Relaxed structures from a DFT study of CNH2 adsorbed on Si-terminated hexagonal MoSi2(10-11)

They can include metastable forms and reference structures, such as a clean host or a free molecule. Learned potentials proposed many of the starting structures, and made any amorphous part.

A slab (CH2Mo18NSi42), relaxed in rev-vdW-DF2 with the first 27 atoms held:
64
Lattice="10.3614 0 0 -1.1248 10.3002 0 0 0 22.5" pbc="T T F"
Si 4.466 0.665 6
Si 9.451 2.389 6.018
Si 7.545 4.098 6
Si 2.169 5.822 6.018
Si 0.262 7.532 6
Si 5.248 9.255 6.018
Si 1.502 1.751 6.596
Si 4.58 5.184 6.596
Si 7.659 8.617 6.596
Si 7.383 1.099 7.139
Mo 5.476 2.832 7.148
Si 0.1 4.532 7.139
Mo 8.555 6.265 7.148
Si 3.179 7.965 7.139
Mo 1.273 9.699 7.148
Mo 9.818 0.487 7.717
Mo 2.536 3.92 7.717
Mo 5.614 7.354 7.717
Si 3.408 1.566 8.296
Mo 8.417 3.292 8.287
Si 6.487 4.999 8.296
Mo 1.134 6.726 8.287
Si -0.796 8.433 8.296
Mo 4.213 10.159 8.287
Si 0.491 2.657 8.839
Si 3.57 6.09 8.839
Si 6.649 9.524 8.839
Si 1.393 0.369 9.373
Si 6.367 2.098 9.423
Si 4.469 3.804 9.377
Si 9.439 5.533 9.425
Si 7.545 7.237 9.371
Si 2.169 8.973 9.419
Si 8.762 1.479 10.059
Si 1.482 4.912 10.077
Si 4.566 8.341 10.083
Mo 2.365 2.555 10.501
Mo 5.414 5.982 10.49
Mo 8.495 9.426 10.486
Si 4.267 0.836 10.606
Si 7.352 4.268 10.598
Si 0.059 7.696 10.567
Mo 6.704 0.185 11.158
Mo 9.787 3.623 11.164
Mo 2.488 7.072 11.167
Mo 8.334 6.492 11.609
Mo 1.039 9.897 11.613
Mo 5.293 3.064 11.675
Si 0.25 1.259 11.821
Si 3.362 4.718 11.834
Si 6.471 8.148 11.843
Si 7.702 2.383 12.221
Si 0.364 5.868 12.234
Si 3.463 9.254 12.226
Si 1.431 3.529 12.822
Si 6.319 5.227 12.838
Si 4.552 6.895 12.838
Si 9.366 8.591 12.821
Si 8.744 0.008 12.857
Si 2.786 1.609 12.919
C 4.473 2.306 13.458
N 4.937 2.188 14.693
H 5.861 2.551 14.933
H 4.425 1.717 15.44

A slab (CH2Mo18NSi42), relaxed in rev-vdW-DF2 with the first 27 atoms held:
64
Lattice="10.3614 0 0 -1.1248 10.3002 0 0 0 22.5" pbc="T T F"
Si 4.466 0.665 6
Si 9.451 2.389 6.018
Si 7.545 4.098 6
Si 2.169 5.822 6.018
Si 0.262 7.532 6
Si 5.248 9.255 6.018
Si 1.502 1.751 6.596
Si 4.58 5.184 6.596
Si 7.659 8.617 6.596
Si 7.383 1.099 7.139
Mo 5.476 2.832 7.148
Si 0.1 4.532 7.139
Mo 8.555 6.265 7.148
Si 3.179 7.965 7.139
Mo 1.273 9.699 7.148
Mo 9.818 0.487 7.717
Mo 2.536 3.92 7.717
Mo 5.614 7.354 7.717
Si 3.408 1.566 8.296
Mo 8.417 3.292 8.287
Si 6.487 4.999 8.296
Mo 1.134 6.726 8.287
Si -0.796 8.433 8.296
Mo 4.213 10.159 8.287
Si 0.491 2.657 8.839
Si 3.57 6.09 8.839
Si 6.649 9.524 8.839
Si 1.392 0.36 9.354
Si 6.35 2.138 9.414
Si 4.466 3.807 9.392
Si 9.433 5.53 9.419
Si 7.56 7.233 9.368
Si 2.156 8.966 9.422
Si 8.756 1.475 10.069
Si 1.462 4.907 10.055
Si 4.559 8.316 10.06
Mo 2.362 2.544 10.483
Mo 5.433 5.987 10.493
Si 4.281 0.825 10.619
Si 7.371 4.242 10.592
Si 0.077 7.69 10.57
Mo 8.45 9.418 10.557
Mo 6.704 0.177 11.031
Mo 9.793 3.593 11.157
Mo 2.51 7.035 11.207
Mo 5.281 3.052 11.64
Mo 8.366 6.461 11.617
Mo 1.04 9.911 11.599
Si 0.366 1.289 11.72
Si 3.271 4.58 11.795
Si 6.446 8.03 11.797
Si 0.401 5.81 12.235
Si 3.36 9.215 12.217
Si 7.701 2.337 12.273
Si 6.436 5.14 12.825
Si -0.88 8.554 12.793
Si 3.17 1.711 12.855
Si 1.41 3.377 12.884
Si 4.394 6.43 12.861
C 5.814 9.376 12.937
Si 8.528 0.08 12.961
N 4.563 9.456 13.741
H 5.569 0.113 14.116
H 4.498 8.774 14.516

A slab (CH2Mo18NSi42), relaxed in rev-vdW-DF2 with the first 27 atoms held:
64
Lattice="10.3614 0 0 -1.1248 10.3002 0 0 0 22.5" pbc="T T F"
Si 4.466 0.665 6
Si 9.451 2.389 6.018
Si 7.545 4.098 6
Si 2.169 5.822 6.018
Si 0.262 7.532 6
Si 5.248 9.255 6.018
Si 1.502 1.751 6.596
Si 4.58 5.184 6.596
Si 7.659 8.617 6.596
Si 7.383 1.099 7.139
Mo 5.476 2.832 7.148
Si 0.1 4.532 7.139
Mo 8.555 6.265 7.148
Si 3.179 7.965 7.139
Mo 1.273 9.699 7.148
Mo 9.818 0.487 7.717
Mo 2.536 3.92 7.717
Mo 5.614 7.354 7.717
Si 3.408 1.566 8.296
Mo 8.417 3.292 8.287
Si 6.487 4.999 8.296
Mo 1.134 6.726 8.287
Si -0.796 8.433 8.296
Mo 4.213 10.159 8.287
Si 0.491 2.657 8.839
Si 3.57 6.09 8.839
Si 6.649 9.524 8.839
Si 4.455 3.806 9.345
Si 1.395 0.369 9.368
Si 6.342 2.099 9.418
Si 9.438 5.535 9.415
Si 7.544 7.241 9.373
Si 2.177 8.961 9.413
Si 8.746 1.473 10.02
Si 1.492 4.909 10.076
Si 4.581 8.339 10.086
Mo 2.338 2.533 10.541
Mo 5.433 5.984 10.493
Mo 8.507 9.431 10.498
Si 4.255 0.853 10.635
Si 7.339 4.244 10.555
Si 0.082 7.69 10.561
Mo 9.774 3.649 11.135
Mo 6.707 0.207 11.185
Mo 2.514 7.064 11.201
Mo 5.29 3.053 11.573
Mo 8.337 6.486 11.601
Mo 1.017 9.867 11.607
Si 0.195 1.288 11.837
Si 3.389 4.687 11.804
Si 6.442 8.14 11.864
Si 0.358 5.879 12.223
Si 3.481 9.269 12.208
Si 7.733 2.429 12.306
Si 1.42 3.587 12.808
Si 9.354 8.563 12.82
Si 8.758 0.011 12.886
Si 4.598 6.796 12.85
Si 6.503 5.304 12.971
Si 2.384 1.478 13.07
C 6.503 3.44 13.347
N 5.361 2.743 13.841
H 5.518 1.784 14.169
H 4.728 3.267 14.45

A slab (CH2Mo18NSi42), relaxed in rev-vdW-DF2 with the first 27 atoms held:
64
Lattice="10.3614 0 0 -1.1248 10.3002 0 0 0 22.5" pbc="T T F"
Si 4.466 0.665 6
Si 9.451 2.389 6.018
Si 7.545 4.098 6
Si 2.169 5.822 6.018
Si 0.262 7.532 6
Si 5.248 9.255 6.018
Si 1.502 1.751 6.596
Si 4.58 5.184 6.596
Si 7.659 8.617 6.596
Si 7.383 1.099 7.139
Mo 5.476 2.832 7.148
Si 0.1 4.532 7.139
Mo 8.555 6.265 7.148
Si 3.179 7.965 7.139
Mo 1.273 9.699 7.148
Mo 9.818 0.487 7.717
Mo 2.536 3.92 7.717
Mo 5.614 7.354 7.717
Si 3.408 1.566 8.296
Mo 8.417 3.292 8.287
Si 6.487 4.999 8.296
Mo 1.134 6.726 8.287
Si -0.796 8.433 8.296
Mo 4.213 10.159 8.287
Si 0.491 2.657 8.839
Si 3.57 6.09 8.839
Si 6.649 9.524 8.839
Si 1.397 0.368 9.373
Si 6.361 2.111 9.443
Si 4.456 3.81 9.355
Si 9.442 5.537 9.425
Si 7.551 7.232 9.378
Si 2.165 8.964 9.428
Si 8.78 1.46 10.031
Si 1.495 4.911 10.072
Si 4.575 8.33 10.084
Mo 2.37 2.557 10.479
Mo 5.431 5.961 10.483
Mo 8.501 9.419 10.488
Si 4.273 0.834 10.582
Si 7.358 4.226 10.618
Si 0.077 7.702 10.585
Mo 6.701 0.183 11.149
Mo 9.809 3.631 11.152
Mo 2.514 7.054 11.189
Mo 8.355 6.472 11.612
Mo 1.059 9.913 11.614
Mo 5.256 3.053 11.695
Si 0.307 1.268 11.828
Si 3.377 4.697 11.831
Si 6.484 8.139 11.863
Si 0.399 5.828 12.217
Si 3.473 9.302 12.225
Si 7.833 2.333 12.308
Si 3.174 1.733 12.838
Si 1.466 3.435 12.822
Si 6.323 5.274 12.831
Si 4.554 6.898 12.814
Si 9.392 8.587 12.825
Si 7.646 10.289 12.854
C 6.417 2.801 13.425
N 6.247 2.6 14.729
H 5.319 2.671 15.147
H 7.021 2.368 15.35
